Relaxed structures: Pm-3m NdCd(100) on P-6m2 WC(10-10)

5 cells of NdCd(100) on 9 of WC(10-10), with [02-1] along [0001]; the film is strained by +1.9% and −0.6% in the plane and −1.4% along its normal. The learned potential PET-MAD placed the film on the substrate, for up to three pairs of terminations. DFT then relaxed up to 6 Å on each side of the interface, with the rest of the substrate held and the rest of the film rigid, and the same atoms of each slab alone.

The interface (45 C, 20 Cd, 20 Nd and 45 W atoms), relaxed in r2SCAN+rVV10:
130
Lattice="8.4986 0 0 0 8.7147 0 0 0 40.32" pbc="T T F"
W 2.83 0 6.771
W 5.663 0 6.771
W 8.496 0 6.771
W 2.83 2.904 6.771
W 5.663 2.904 6.771
W 8.496 2.904 6.771
W 2.83 5.809 6.771
W 5.663 5.809 6.771
W 8.496 5.809 6.771
C 1.413 1.452 7.497
C 4.246 1.452 7.497
C 7.079 1.452 7.497
C 1.413 4.357 7.497
C 4.246 4.357 7.497
C 7.079 4.357 7.497
C 1.413 7.262 7.497
C 4.246 7.262 7.497
C 7.079 7.262 7.497
W 2.831 1.452 9.202
W 5.664 1.452 9.202
W 8.497 1.452 9.202
W 2.831 4.357 9.202
W 5.664 4.357 9.202
W 8.497 4.357 9.202
W 2.831 7.262 9.202
W 5.664 7.262 9.202
W 8.497 7.262 9.202
C 1.411 0 10.058
C 4.244 0 10.058
C 7.077 0 10.058
C 1.411 2.905 10.058
C 4.244 2.905 10.058
C 7.077 2.905 10.058
C 1.411 5.81 10.058
C 4.244 5.81 10.058
C 7.077 5.81 10.058
W 0 0 11.732
W 2.833 0 11.732
W 5.666 0 11.732
W 0 2.905 11.732
W 2.833 2.905 11.732
W 5.666 2.905 11.732
W 0 5.81 11.732
W 2.833 5.81 11.732
W 5.666 5.81 11.732
C 1.416 1.452 12.57
C 4.249 1.452 12.57
C 7.082 1.452 12.57
C 1.416 4.357 12.57
C 4.249 4.357 12.57
C 7.082 4.357 12.57
C 1.416 7.262 12.57
C 4.249 7.262 12.57
C 7.082 7.262 12.57
W 5.664 1.446 14.248
W 0.001 1.451 14.247
W 0.002 4.364 14.248
W 5.664 4.359 14.247
W 2.833 7.263 14.245
W 2.832 1.457 14.254
W 2.834 4.353 14.254
W 5.667 7.259 14.252
W 8.497 7.266 14.252
C 1.407 0.004 15.089
C 7.075 0 15.085
C 1.426 2.91 15.098
C 4.239 2.9 15.098
C 7.082 2.905 15.064
C 1.411 5.815 15.082
C 4.258 5.806 15.089
C 7.089 5.809 15.086
C 4.254 8.709 15.082
W 5.677 2.914 16.724
W 8.488 2.895 16.723
W 2.831 5.821 16.72
W 2.835 8.702 16.721
W 5.653 0.002 16.794
W 8.493 0.013 16.78
W 2.833 2.905 16.85
W 0.013 5.807 16.795
W 5.67 5.795 16.78
C 7.081 7.262 17.421
C 7.035 1.457 17.502
C 7.129 4.353 17.505
C 4.247 7.21 17.533
C 1.42 7.314 17.535
C 4.204 1.414 17.578
C 1.37 1.489 17.574
C 4.294 4.32 17.577
C 1.46 4.396 17.579
Nd 2.189 0.36 19.62
Nd 5.367 2.224 19.615
Nd 0.278 3.593 19.615
Nd 3.453 5.458 19.615
Nd 7.071 7.263 19.753
Cd 7.947 1.094 21.678
Cd 2.822 2.909 21.657
Cd 6.197 4.72 21.68
Cd 1.043 6.354 21.701
Cd 4.599 8.173 21.701
Nd 1.949 0.28 23.499
Nd 5.38 2.03 23.495
Nd 0.262 3.783 23.496
Nd 3.694 5.533 23.498
Nd 7.071 7.265 23.558
Cd 7.92 1.164 25.368
Cd 2.821 2.907 25.368
Cd 6.221 4.65 25.368
Cd 1.122 6.393 25.368
Cd 4.521 8.136 25.368
Nd 1.971 0.292 27.253
Nd 5.371 2.035 27.253
Nd 0.272 3.778 27.253
Nd 3.671 5.521 27.253
Nd 7.071 7.264 27.253
Cd 7.925 1.167 29.255
Cd 2.825 2.91 29.255
Cd 6.225 4.653 29.255
Cd 1.126 6.396 29.255
Cd 4.525 8.139 29.255
Nd 1.973 0.284 31.265
Nd 5.373 2.027 31.265
Nd 0.274 3.77 31.265
Nd 3.673 5.513 31.265
Nd 7.072 7.256 31.265
Cd 7.925 1.157 33.15
Cd 2.825 2.9 33.15
Cd 6.225 4.643 33.15
Cd 1.126 6.386 33.15
Cd 4.525 8.129 33.15

The strained slab of Pm-3m NdCd(100) alone (20 Cd and 20 Nd atoms), relaxed in r2SCAN+rVV10:
40
Lattice="8.4986 0 0 0 8.7147 0 0 0 26.88" pbc="T T F"
Nd 1.968 0.286 7.01
Nd 5.363 2.03 7.007
Nd 0.268 3.772 7.002
Nd 3.668 5.517 7.004
Nd 7.07 7.26 7.007
Cd 7.915 1.163 8.703
Cd 2.814 2.906 8.707
Cd 6.218 4.645 8.702
Cd 1.118 6.383 8.706
Cd 4.519 8.129 8.705
Nd 1.967 0.288 10.615
Nd 5.366 2.03 10.616
Nd 0.266 3.774 10.618
Nd 3.669 5.517 10.617
Nd 7.068 7.261 10.616
Cd 7.916 1.16 12.487
Cd 2.817 2.903 12.487
Cd 6.217 4.646 12.487
Cd 1.117 6.389 12.487
Cd 4.517 8.132 12.487
Nd 1.967 0.289 14.372
Nd 5.367 2.032 14.372
Nd 0.268 3.775 14.372
Nd 3.667 5.518 14.372
Nd 7.066 7.261 14.372
Cd 7.92 1.164 16.374
Cd 2.821 2.907 16.374
Cd 6.221 4.65 16.374
Cd 1.122 6.393 16.374
Cd 4.521 8.136 16.374
Nd 1.969 0.281 18.385
Nd 5.369 2.023 18.385
Nd 0.269 3.767 18.385
Nd 3.669 5.509 18.385
Nd 7.068 7.252 18.385
Cd 7.92 1.153 20.269
Cd 2.821 2.896 20.269
Cd 6.221 4.639 20.269
Cd 1.122 6.382 20.269
Cd 4.521 8.125 20.269
